Relaxed point defects in Pb5Zr2Ti3O15 (Pmm2)

Each is one defect in a periodic cell, named by the atoms that it adds and removes. Nearby atoms may have rearranged, and its site needn't be the most stable one. Unless it was free, the lattice is the bulk crystal's, which may come from another functional.

One interstitial Ni atom (NiO75Pb25Ti15Zr10, charge +2), loosely relaxed in r2SCAN:
126
Lattice="7.9721 0 -4.3555 3.986 0 8.711 3.986 -19.749 0" pbc="T T T"
O 9.93 -15.572 -2.859
O 7.929 -2.12 -2.889
O 9.92 -19.732 -2.823
O 11.88 -17.633 -2.811
O 7.961 -13.677 -2.79
O 9.955 -11.761 -2.832
O 7.97 -9.845 -2.77
O 9.958 -7.955 -2.843
O 7.974 -6.025 -2.793
Zr 5.946 -2.076 -2.488
Zr 9.876 -17.652 -2.45
Ti 9.939 -13.674 -2.422
Ti 9.957 -9.858 -2.398
Ti 5.967 -6.062 -2.412
Ti 9.97 -6.055 -2.427
O 9.938 -13.698 -0.652
O 9.978 -6.02 -0.653
O 6.025 -13.678 -0.597
O 5.983 -9.842 -0.625
O 9.969 -9.838 -0.637
O 5.959 -6.042 -0.647
O 10.003 -2.009 -0.552
O 9.748 -17.651 -0.486
O 5.962 -17.632 -0.518
O 2.2 -2.079 -0.463
O 5.792 -2.007 -0.502
Pb 3.868 -15.59 -0.055
Pb 7.983 -15.479 -0.052
Pb 12.054 -15.484 -0.084
Pb 3.98 -4.275 -0.091
Pb 8.035 -4.238 -0.053
Pb 4.011 -0.201 -0.116
Pb 8.131 -0.098 -0.083
Pb 3.951 -11.748 -0.022
Pb 7.971 -11.741 -0.026
Pb 11.984 -11.729 -0.046
Pb 3.98 -7.994 -0.022
Pb 7.969 -7.987 -0.02
O 12.049 -17.584 1.326
O 8.008 -2.137 1.355
O 5.976 -15.567 1.495
O 9.993 -15.557 1.474
O 3.965 -13.679 1.546
O 11.982 -13.675 1.522
O 5.973 -11.757 1.482
O 9.986 -11.756 1.478
O 5.991 -7.959 1.512
O 9.963 -7.953 1.516
O 2.036 -4.161 1.503
O 5.948 -4.162 1.494
O 9.973 -4.171 1.502
O 1.871 0.001 1.487
O 6.168 -0.004 1.487
O 7.988 -13.679 1.558
O 3.983 -9.857 1.579
O 7.978 -9.863 1.567
O 11.961 -9.846 1.572
O 3.989 -6.071 1.555
O 7.974 -6.03 1.558
O 9.892 -0.017 1.55
Zr 5.911 -17.696 1.693
Zr 10.065 -17.69 1.674
O 4.002 -1.822 1.663
O 7.992 -17.703 1.804
Zr 14.012 -17.67 1.798
Zr 1.948 -2.082 1.783
Zr 6.027 -2.102 1.793
Ti 5.931 -13.678 1.865
Ti 9.991 -13.668 1.877
Ti 5.974 -9.867 1.934
Ti 9.96 -9.867 1.939
Ti 5.97 -6.059 1.933
Zr 9.968 -2.081 1.918
Ti 9.958 -6.062 1.956
Ni 8.011 -17.713 3.698
O 9.893 -17.695 3.736
O 5.956 -13.667 3.653
O 10.013 -13.666 3.659
O 13.924 -13.683 3.732
O 5.993 -9.874 3.702
O 9.958 -9.877 3.705
O 5.967 -6.034 3.7
O 9.979 -6.031 3.721
O 6.132 -17.688 3.751
O 14.151 -17.7 3.765
O 6.005 -1.985 3.807
O 9.955 -2.024 3.869
Pb 3.985 -0.605 4.028
Pb 7.973 -15.126 4.199
Pb 15.727 -19.68 4.281
Pb 11.876 -15.514 4.294
Pb 7.971 -11.651 4.348
Pb 11.927 -11.75 4.34
Pb 3.982 -7.981 4.333
Pb 7.958 -7.969 4.34
Pb 11.951 -7.979 4.341
Pb 3.987 -4.265 4.328
Pb 7.938 -4.186 4.326
Pb 11.892 -4.213 4.333
Pb 7.846 -0.072 4.274
O 8.017 -17.692 5.573
O 11.917 -17.615 5.666
O 7.957 -2.11 5.748
O 6.039 -15.534 5.843
O 9.954 -15.541 5.86
O 9.986 -11.753 5.887
O 5.966 -11.749 5.871
O 7.974 -9.855 5.935
O 5.985 -7.956 5.868
O 9.968 -7.957 5.863
O 3.991 -6.048 5.923
O 7.97 -6.05 5.916
O 5.999 -4.164 5.867
O 9.942 -4.165 5.863
O 4.002 -2.132 5.868
O 7.982 -13.585 5.989
O 6.104 -0.011 5.965
Zr 9.969 -17.676 6.21
Ti 5.971 -13.658 6.326
Ti 5.96 -9.856 6.321
Ti 9.973 -9.859 6.327
Ti 5.978 -6.057 6.306
Zr 5.999 -2.073 6.288
Ti 9.966 -13.666 6.351
O 5.975 -9.854 8.082
O 6.004 -6.033 8.073

One interstitial Ni atom (NiO75Pb25Ti15Zr10, charge +4), loosely relaxed in r2SCAN:
126
Lattice="7.9721 0 -4.3555 3.986 0 8.711 3.986 -19.749 0" pbc="T T T"
O 9.921 -15.572 -2.858
O 7.932 -2.005 -2.876
O 9.88 -19.735 -2.832
O 11.889 -17.608 -2.787
O 7.918 -13.713 -2.766
O 9.931 -11.774 -2.838
O 7.97 -9.87 -2.766
O 9.965 -7.967 -2.823
O 7.97 -6.043 -2.783
Zr 9.881 -17.672 -2.49
Zr 5.944 -2.11 -2.496
Ti 9.993 -13.68 -2.424
Ti 9.972 -9.869 -2.395
Ti 5.973 -6.071 -2.4
Ti 9.967 -6.07 -2.407
O 9.981 -13.671 -0.657
O 5.994 -13.628 -0.568
O 5.975 -9.871 -0.621
O 10.005 -9.892 -0.627
O 5.979 -6.04 -0.634
O 9.97 -6.029 -0.635
O 10.026 -1.926 -0.564
O 6.037 -17.65 -0.528
O 9.693 -17.674 -0.508
O 2.127 -2.075 -0.483
O 5.839 -2.003 -0.515
Pb 8.012 -15.559 -0.166
Pb 4.045 -0.234 -0.159
Pb 8.165 -0.186 -0.15
Pb 3.866 -15.586 -0.06
Pb 12.076 -15.509 -0.107
Pb 7.981 -11.702 -0.061
Pb 3.977 -4.269 -0.057
Pb 8.008 -4.284 -0.056
Pb 3.989 -11.744 -0.004
Pb 11.929 -11.72 -0.015
Pb 3.99 -7.998 -0.006
Pb 7.966 -7.993 -0.005
O 12.045 -17.524 1.346
O 10.01 -15.566 1.337
O 8.01 -2.072 1.346
O 5.951 -15.571 1.376
O 7.994 -13.708 1.404
O 5.978 -19.74 1.517
O 10.042 -19.744 1.479
O 5.992 -11.78 1.53
O 9.995 -11.796 1.514
O 5.984 -7.972 1.516
O 9.975 -7.971 1.528
O 1.995 -4.167 1.519
O 5.99 -4.171 1.503
O 9.975 -4.163 1.514
O 9.924 0 1.502
Zr 5.908 -17.711 1.634
Zr 10.065 -17.705 1.619
O 3.99 -13.69 1.588
O 11.996 -13.728 1.565
O 3.984 -9.88 1.586
O 7.986 -9.875 1.591
O 11.96 -9.876 1.57
O 3.989 -6.056 1.573
O 7.982 -6.052 1.556
O 4.005 -1.948 1.582
Zr 13.989 -17.702 1.825
Ti 6.011 -13.735 1.786
Ti 9.895 -13.731 1.803
Zr 1.961 -2.089 1.756
Zr 6.024 -2.11 1.787
O 7.992 -17.499 1.852
Ti 5.973 -6.073 1.939
Zr 9.972 -2.102 1.89
Ti 5.981 -9.886 1.958
Ti 9.962 -9.877 1.964
Ti 9.965 -6.076 1.956
O 6.274 -13.856 3.602
O 9.692 -13.862 3.613
O 6.147 -17.584 3.731
O 9.856 -17.588 3.709
Ni 8 -17.529 3.709
O 5.983 -9.868 3.725
O 9.975 -9.871 3.728
O 5.982 -6.035 3.71
O 9.976 -6.035 3.722
O 14.114 -17.717 3.782
O 13.918 -13.668 3.778
O 5.953 -1.938 3.797
O 9.984 -1.931 3.846
Pb 3.991 -0.554 4.031
Pb 11.87 -15.532 4.295
Pb 7.953 -11.663 4.317
Pb 3.984 -8.003 4.343
Pb 7.953 -7.981 4.35
Pb 11.948 -8.002 4.348
Pb 3.991 -4.297 4.306
Pb 7.936 -4.254 4.321
Pb 11.929 -4.279 4.322
Pb 7.881 -0.128 4.259
Pb 11.705 -0.058 4.258
Pb 11.963 -11.716 4.363
Pb 7.976 -15.123 4.474
O 8.008 -17.665 5.558
O 11.9 -17.555 5.652
O 7.951 -2.086 5.727
O 9.845 -15.536 5.848
O 3.997 -2.054 5.801
O 6.133 -15.532 5.851
O 5.97 -11.772 5.876
O 9.968 -11.765 5.879
O 5.977 -7.962 5.898
O 9.962 -7.962 5.884
O 3.989 -6.045 5.929
O 7.967 -6.04 5.925
O 5.977 -4.162 5.853
O 9.96 -4.167 5.86
O 6.077 -0.002 5.918
O 7.974 -13.581 5.957
O 7.965 -9.86 5.958
Zr 9.98 -17.714 6.211
Ti 5.965 -9.865 6.33
Ti 9.949 -9.86 6.328
Ti 5.971 -6.065 6.318
Zr 5.99 -2.09 6.265
Ti 5.909 -13.628 6.376
Ti 10.011 -13.621 6.387
O 5.944 -9.889 8.093
O 5.98 -6.016 8.085

One interstitial Ni atom (NiO75Pb25Ti15Zr10), loosely relaxed in r2SCAN:
126
Lattice="7.9721 0 -4.3555 3.986 0 8.711 3.986 -19.749 0" pbc="T T T"
O 9.944 -7.958 -2.868
O 7.943 -2.198 -2.928
O 12.021 -17.498 -2.814
O 9.953 -15.563 -2.832
O 7.988 -13.683 -2.802
O 9.988 -11.775 -2.849
O 7.974 -9.867 -2.802
O 7.971 -6.038 -2.798
O 6.141 -0.022 -2.778
Zr 10.019 -17.758 -2.547
Ti 9.991 -13.67 -2.401
Ti 9.964 -9.858 -2.425
Ti 5.962 -6.054 -2.418
Ti 9.944 -6.054 -2.413
Zr 5.948 -2.077 -2.448
Pb 8.016 -15.82 -0.711
O 6.022 -13.691 -0.655
O 5.997 -9.866 -0.656
O 9.953 -9.857 -0.664
O 9.971 -6.078 -0.651
O 5.942 -6.044 -0.654
O 9.964 -13.712 -0.635
O 6.245 -17.609 -0.493
O 9.766 -17.582 -0.516
O 1.978 -2.046 -0.529
O 5.971 -2.047 -0.473
O 9.87 -1.922 -0.491
Pb 3.786 -0.177 -0.165
Pb 12.057 -19.716 -0.079
Pb 3.915 -15.595 -0.006
Pb 11.982 -15.561 -0.039
Pb 3.995 -11.77 -0.025
Pb 7.962 -11.756 -0.038
Pb 11.957 -11.757 -0.016
Pb 3.971 -7.968 -0.037
Pb 7.964 -7.972 -0.027
Pb 3.952 -4.211 -0.02
Pb 7.95 -4.163 -0.02
O 11.922 -17.504 1.438
O 10.002 -4.189 1.445
O 1.73 -0.04 1.418
O 5.912 -11.744 1.477
O 10.039 -11.741 1.495
O 5.989 -7.965 1.492
O 9.95 -7.96 1.502
O 3.971 -6.088 1.539
O 7.957 -6.028 1.548
O 5.893 -4.166 1.521
O 7.984 -2.329 1.508
O 3.962 -1.936 1.508
O 4.001 -13.718 1.562
O 11.95 -13.73 1.562
O 7.975 -9.89 1.559
O 3.974 -9.839 1.559
O 11.971 -9.827 1.571
O 2.044 -4.154 1.551
O 6.422 -0.021 1.646
O 13.745 -19.739 1.664
O 6.1 -15.579 1.701
O 9.869 -15.586 1.704
O 7.995 -18.579 1.751
Zr 6.097 -17.679 1.8
Zr 9.862 -17.696 1.794
Ni 7.984 -15.415 1.778
O 7.975 -13.43 1.767
Zr 5.988 -2.041 1.818
Zr 13.9 -17.683 1.931
Ti 5.968 -9.862 1.936
Ti 9.966 -9.865 1.946
Ti 5.962 -6.054 1.933
Ti 9.957 -6.05 1.915
Zr 1.956 -2.07 1.905
Zr 9.967 -2.065 1.851
Ti 5.996 -13.641 1.993
Ti 9.952 -13.639 2
O 13.959 -13.756 3.694
O 5.981 -9.873 3.699
O 9.971 -9.877 3.709
O 5.968 -6.072 3.695
O 9.975 -6.019 3.681
O 6.081 -17.864 3.817
O 9.906 -17.878 3.834
O 5.918 -13.621 3.758
O 10.02 -13.609 3.761
O 10.019 -2.104 3.837
O 6.078 -1.914 3.829
O 13.982 -17.541 3.891
Pb 7.909 -19.518 4.075
Pb 7.684 -0.103 4.079
Pb 12.006 -15.577 4.289
Pb 7.973 -11.766 4.338
Pb 11.95 -11.768 4.334
Pb 3.983 -7.971 4.32
Pb 7.962 -7.972 4.321
Pb 11.952 -7.963 4.325
Pb 3.976 -4.193 4.323
Pb 11.898 -4.154 4.307
Pb 7.995 -4.14 4.298
Pb 11.892 -0.238 4.267
Pb 7.986 -15.623 4.464
O 11.977 -17.545 5.827
O 5.993 -15.584 5.827
O 9.974 -7.96 5.847
O 5.994 -4.174 5.801
O 3.978 -2.181 5.813
O 7.972 -2.133 5.816
O 7.957 -17.683 5.898
O 9.973 -15.593 5.881
O 7.975 -13.659 5.932
O 5.954 -11.771 5.902
O 9.98 -11.763 5.879
O 7.975 -9.865 5.926
O 6 -7.961 5.851
O 3.999 -6.06 5.884
O 7.979 -6.061 5.882
O 9.95 -4.174 5.862
O 6.086 -0.011 5.999
Zr 9.977 -17.735 6.213
Zr 5.949 -2.09 6.191
Ti 5.97 -13.683 6.282
Ti 9.97 -13.672 6.296
Ti 5.971 -9.858 6.309
Ti 9.962 -9.862 6.293
Ti 5.99 -6.052 6.268
O 6.012 -6.026 8.034
O 5.98 -9.847 8.069

One interstitial Ni atom (NiO75Pb25Ti15Zr10, charge +1, atomic moments summing to 1 μB), loosely relaxed in r2SCAN:
126
Lattice="7.9721 0 -4.3555 3.986 0 8.711 3.986 -19.749 0" pbc="T T T"
O 11.896 -17.625 -2.875
O 9.942 -15.566 -2.856
O 9.956 -7.956 -2.86
O 7.932 -2.164 -2.869
O 9.951 -19.733 -2.812
O 7.962 -13.669 -2.793
O 9.959 -11.76 -2.843
O 7.971 -9.846 -2.788
O 7.976 -6.022 -2.8
Zr 9.904 -17.653 -2.45
Zr 5.945 -2.054 -2.485
Ti 9.948 -13.682 -2.423
Ti 9.961 -9.86 -2.412
Ti 5.968 -6.056 -2.421
Ti 9.972 -6.051 -2.435
O 9.945 -13.695 -0.656
O 9.969 -9.839 -0.651
O 5.954 -6.046 -0.655
O 9.983 -6.029 -0.664
O 6.016 -13.677 -0.604
O 5.988 -9.84 -0.644
O 5.909 -17.636 -0.513
O 9.882 -17.64 -0.491
O 2.182 -2.084 -0.455
O 5.793 -2.019 -0.497
O 10.017 -2.006 -0.547
Pb 3.908 -15.622 -0.055
Pb 12.031 -15.554 -0.062
Pb 3.981 -4.263 -0.103
Pb 8.033 -4.21 -0.056
Pb 3.999 -0.128 -0.08
Pb 8.125 -0.008 -0.069
Pb 7.989 -15.54 -0.032
Pb 3.957 -11.766 -0.03
Pb 7.972 -11.763 -0.037
Pb 11.975 -11.75 -0.045
Pb 3.983 -7.995 -0.036
Pb 7.969 -7.982 -0.031
O 12.028 -17.563 1.385
O 8.006 -2.17 1.367
O 5.826 -19.744 1.49
O 5.982 -15.571 1.506
O 9.97 -15.561 1.492
O 3.974 -13.67 1.547
O 7.984 -13.678 1.541
O 11.972 -13.673 1.53
O 5.978 -11.756 1.477
O 9.978 -11.756 1.474
O 5.994 -7.96 1.497
O 9.961 -7.951 1.506
O 3.989 -6.084 1.538
O 7.971 -6.025 1.544
O 2.062 -4.159 1.51
O 5.925 -4.159 1.491
O 9.98 -4.172 1.483
O 6.178 0.002 1.496
O 7.983 -17.732 1.595
O 3.985 -9.856 1.566
O 7.978 -9.86 1.555
O 11.959 -9.848 1.557
O 9.86 -0.016 1.587
O 3.999 -1.774 1.67
Zr 5.932 -17.689 1.773
Zr 10.043 -17.688 1.754
Zr 14.007 -17.673 1.825
Zr 1.948 -2.077 1.792
Zr 6.027 -2.091 1.783
Ti 5.943 -13.681 1.874
Ti 9.982 -13.672 1.887
Ti 5.976 -9.867 1.925
Ti 9.958 -9.866 1.93
Ti 5.968 -6.056 1.924
Ti 9.959 -6.056 1.943
Zr 9.963 -2.071 1.925
Ni 8.002 -17.751 3.649
O 5.977 -13.666 3.655
O 9.986 -13.664 3.664
O 13.924 -13.665 3.73
O 5.991 -9.869 3.691
O 9.958 -9.871 3.694
O 5.96 -6.041 3.689
O 9.978 -6.023 3.707
O 5.991 -17.704 3.792
O 10.014 -17.722 3.785
O 14.091 -17.686 3.802
O 5.996 -1.969 3.802
O 9.958 -2.097 3.873
Pb 3.992 -0.587 4.032
Pb 7.971 -15.203 4.227
Pb 11.805 -19.745 4.269
Pb 15.781 -19.613 4.286
Pb 11.883 -15.571 4.313
Pb 11.94 -11.766 4.337
Pb 7.972 -11.686 4.345
Pb 3.982 -7.979 4.323
Pb 7.96 -7.966 4.331
Pb 11.954 -7.974 4.332
Pb 3.989 -4.245 4.329
Pb 7.955 -4.154 4.323
Pb 11.875 -4.174 4.333
O 7.999 -17.673 5.689
O 11.931 -17.606 5.749
O 9.971 -7.955 5.846
O 7.956 -2.128 5.758
O 6.028 -15.531 5.852
O 9.957 -15.539 5.86
O 5.963 -11.751 5.858
O 9.985 -11.753 5.877
O 7.973 -9.853 5.92
O 5.982 -7.957 5.854
O 3.991 -6.052 5.912
O 7.969 -6.054 5.905
O 5.994 -4.164 5.86
O 9.935 -4.169 5.865
O 4.003 -2.134 5.88
O 7.98 -13.588 5.986
O 6.112 -0.013 5.977
Zr 9.941 -17.677 6.224
Ti 5.966 -13.662 6.326
Ti 9.972 -13.668 6.345
Ti 5.96 -9.859 6.305
Ti 9.974 -9.86 6.307
Ti 5.981 -6.054 6.296
Zr 6.003 -2.069 6.298
O 5.973 -9.856 8.065
O 6.012 -6.036 8.061

One interstitial Ni atom (NiO75Pb25Ti15Zr10, charge +3, atomic moments summing to 1 μB), loosely relaxed in r2SCAN:
126
Lattice="7.9721 0 -4.3555 3.986 0 8.711 3.986 -19.749 0" pbc="T T T"
O 9.917 -15.566 -2.869
O 9.908 -19.737 -2.82
O 11.876 -17.603 -2.792
O 7.953 -13.687 -2.799
O 9.954 -11.77 -2.837
O 7.97 -9.861 -2.775
O 9.954 -7.96 -2.839
O 7.973 -6.02 -2.785
O 7.923 -2.114 -2.844
Zr 9.872 -17.653 -2.471
Zr 5.926 -2.088 -2.489
Ti 9.957 -13.672 -2.421
Ti 9.96 -9.86 -2.398
Ti 5.973 -6.07 -2.408
Ti 9.975 -6.056 -2.422
O 9.936 -13.702 -0.652
O 6.011 -13.682 -0.62
O 5.982 -9.857 -0.627
O 9.977 -9.855 -0.635
O 5.961 -6.037 -0.64
O 9.981 -6.026 -0.648
O 10.071 -1.938 -0.565
O 6.017 -17.621 -0.512
O 9.704 -17.642 -0.496
O 2.201 -2.095 -0.46
O 5.727 -2.04 -0.501
Pb 3.875 -15.555 -0.053
Pb 7.98 -15.454 -0.111
Pb 12.05 -15.479 -0.08
Pb 3.982 -4.314 -0.12
Pb 8.04 -4.267 -0.06
Pb 4.004 -0.157 -0.135
Pb 8.18 -0.076 -0.106
Pb 3.972 -11.748 -0.017
Pb 7.97 -11.724 -0.034
Pb 11.963 -11.721 -0.029
Pb 3.981 -8.012 -0.02
Pb 7.971 -7.993 -0.014
O 12.05 -17.557 1.32
O 8.017 -2.15 1.335
O 5.8 -19.742 1.442
O 10.195 -19.744 1.424
O 6.005 -15.576 1.491
O 9.96 -15.571 1.464
O 7.983 -13.671 1.528
O 11.977 -13.701 1.54
O 5.973 -11.768 1.498
O 9.989 -11.767 1.49
O 5.995 -7.964 1.512
O 9.961 -7.957 1.524
O 2.053 -4.157 1.525
O 5.93 -4.157 1.496
O 9.998 -4.165 1.493
Zr 10.068 -17.692 1.633
O 3.977 -13.697 1.57
O 3.983 -9.865 1.58
O 7.98 -9.871 1.578
O 11.961 -9.858 1.571
O 3.988 -6.084 1.556
O 7.976 -6.022 1.554
O 9.852 -0.007 1.581
Zr 5.897 -17.694 1.659
Zr 1.951 -2.082 1.741
Zr 6.029 -2.093 1.722
O 4 -1.71 1.704
O 7.987 -17.811 1.845
Zr 14 -17.678 1.836
Ti 5.966 -13.69 1.876
Ti 9.959 -13.681 1.878
Ti 5.977 -9.871 1.944
Ti 9.962 -9.868 1.95
Ti 5.966 -6.063 1.93
Zr 9.974 -2.082 1.91
Ti 9.965 -6.063 1.95
Ni 8.003 -17.813 3.725
O 9.87 -17.752 3.724
O 6.138 -17.739 3.749
O 6.036 -13.708 3.667
O 9.92 -13.701 3.663
O 13.951 -13.691 3.723
O 5.983 -9.869 3.711
O 9.967 -9.874 3.714
O 5.963 -6.036 3.699
O 9.984 -6.018 3.718
O 14.128 -17.691 3.794
O 5.942 -1.917 3.77
O 9.999 -2.034 3.864
Pb 4.007 -0.674 3.973
Pb 15.713 -19.735 4.28
Pb 11.899 -15.511 4.293
Pb 7.983 -15.168 4.277
Pb 7.972 -11.662 4.33
Pb 11.945 -11.731 4.341
Pb 3.985 -7.997 4.332
Pb 7.957 -7.977 4.343
Pb 11.954 -7.986 4.342
Pb 3.996 -4.292 4.305
Pb 7.944 -4.221 4.315
Pb 11.874 -4.23 4.331
Pb 7.834 -0.069 4.256
O 8.014 -17.717 5.59
O 11.912 -17.597 5.637
O 7.945 -2.124 5.696
O 6.058 -15.55 5.839
O 9.935 -15.559 5.841
O 4.011 -2.055 5.827
O 7.981 -13.617 5.919
O 5.97 -11.762 5.876
O 9.974 -11.762 5.881
O 7.972 -9.856 5.942
O 5.983 -7.96 5.877
O 9.968 -7.959 5.87
O 3.992 -6.055 5.92
O 7.967 -6.043 5.918
O 5.979 -4.16 5.857
O 9.935 -4.171 5.86
O 6.148 -0.008 5.988
Zr 9.984 -17.685 6.222
Ti 5.957 -13.658 6.317
Ti 9.984 -13.663 6.328
Ti 5.968 -9.862 6.322
Ti 9.965 -9.865 6.323
Ti 5.971 -6.061 6.308
Zr 6.006 -2.078 6.289
O 5.968 -9.867 8.085
O 5.997 -6.031 8.075

One interstitial Be atom (BeO75Pb25Ti15Zr10, charge +2), loosely relaxed in r2SCAN:
126
Lattice="7.9721 0 -4.3555 3.986 0 8.711 3.986 -19.749 0" pbc="T T T"
O 9.914 -15.577 -2.876
O 7.937 -2.071 -2.875
O 11.875 -17.668 -2.83
O 7.975 -13.658 -2.799
O 9.965 -11.762 -2.838
O 7.971 -9.858 -2.771
O 9.963 -7.96 -2.836
O 7.973 -6.036 -2.79
O 5.901 -0.005 -2.805
Zr 9.859 -17.659 -2.509
Zr 5.951 -2.106 -2.459
Ti 9.96 -13.668 -2.426
Ti 9.959 -9.867 -2.398
Ti 5.966 -6.068 -2.411
Ti 9.967 -6.064 -2.407
O 9.973 -13.689 -0.661
O 6.02 -13.687 -0.604
O 5.98 -9.858 -0.626
O 9.97 -9.856 -0.635
O 5.973 -6.036 -0.645
O 9.972 -6.036 -0.638
O 9.756 -17.661 -0.525
O 6.104 -17.644 -0.471
O 2.122 -2.112 -0.464
O 5.89 -2.043 -0.49
O 10.034 -2.005 -0.529
Pb 3.907 -15.535 -0.05
Pb 7.961 -15.543 -0.066
Pb 12.027 -15.441 -0.084
Pb 8.076 -0.164 -0.093
Pb 4.01 -0.147 -0.087
Pb 7.973 -11.755 -0.022
Pb 3.979 -11.75 -0.015
Pb 11.958 -11.733 -0.027
Pb 3.983 -7.996 -0.014
Pb 7.965 -7.998 -0.016
Pb 7.988 -4.253 -0.036
Pb 3.971 -4.232 -0.048
O 12.071 -17.654 1.22
O 8.001 -2.091 1.391
O 5.954 -15.581 1.492
O 10.036 -15.568 1.46
O 3.972 -13.691 1.542
O 11.967 -13.652 1.54
O 5.979 -11.772 1.505
O 9.965 -11.769 1.503
O 5.985 -7.964 1.517
O 9.964 -7.967 1.523
O 2.01 -4.167 1.521
O 5.978 -4.165 1.513
O 9.965 -4.174 1.522
O 1.945 -0.008 1.502
O 6.115 -0.01 1.457
O 9.987 -0.026 1.507
O 8 -17.681 1.594
Zr 10.101 -17.682 1.606
O 7.982 -13.697 1.555
O 3.988 -9.861 1.581
O 7.975 -9.865 1.578
O 11.96 -9.863 1.583
O 3.987 -6.057 1.572
O 7.974 -6.046 1.561
O 4.001 -1.932 1.581
Zr 5.893 -17.708 1.677
Zr 1.965 -2.079 1.809
Zr 6.004 -2.1 1.843
Zr 14.024 -17.704 1.856
Ti 5.978 -13.695 1.906
Ti 9.95 -13.684 1.917
Ti 5.968 -6.068 1.942
Zr 9.964 -2.108 1.915
Ti 5.978 -9.877 1.952
Ti 9.956 -9.877 1.958
Ti 9.956 -6.074 1.958
Be 8.03 -17.711 3.183
O 9.522 -17.703 3.635
O 6.545 -17.709 3.68
O 5.975 -13.682 3.682
O 9.975 -13.685 3.687
O 13.923 -13.687 3.743
O 5.991 -9.87 3.716
O 9.957 -9.873 3.722
O 5.975 -6.039 3.71
O 9.975 -6.046 3.721
O 13.978 -17.804 3.817
O 5.957 -2.002 3.837
O 9.968 -1.95 3.868
Pb 3.972 -0.509 4.161
Pb 11.9 -15.509 4.307
Pb 11.939 -11.742 4.339
Pb 3.979 -7.996 4.346
Pb 7.96 -7.997 4.342
Pb 11.95 -7.989 4.344
Pb 3.985 -4.261 4.326
Pb 7.932 -4.221 4.332
Pb 11.932 -4.232 4.338
Pb 7.911 -0.083 4.305
Pb 11.71 -0.032 4.288
Pb 7.986 -15.356 4.431
Pb 7.965 -11.734 4.358
O 11.886 -17.64 5.62
O 7.959 -2.097 5.767
O 5.945 -15.544 5.87
O 10.03 -15.547 5.877
O 5.982 -11.762 5.881
O 9.973 -11.766 5.888
O 7.975 -9.862 5.94
O 5.984 -7.962 5.881
O 9.966 -7.963 5.874
O 3.988 -6.052 5.928
O 7.969 -6.048 5.919
O 5.992 -4.171 5.863
O 9.95 -4.169 5.856
O 3.998 -2.125 5.863
O 8.007 -17.41 6.013
O 7.979 -13.651 5.999
O 6.019 -0.011 5.958
Zr 9.945 -17.705 6.27
Ti 5.946 -13.662 6.334
Ti 9.992 -13.669 6.345
Ti 5.97 -9.867 6.325
Ti 9.963 -9.87 6.324
Ti 5.974 -6.065 6.311
Zr 5.998 -2.089 6.291
O 5.98 -9.859 8.086
O 5.989 -6.025 8.077
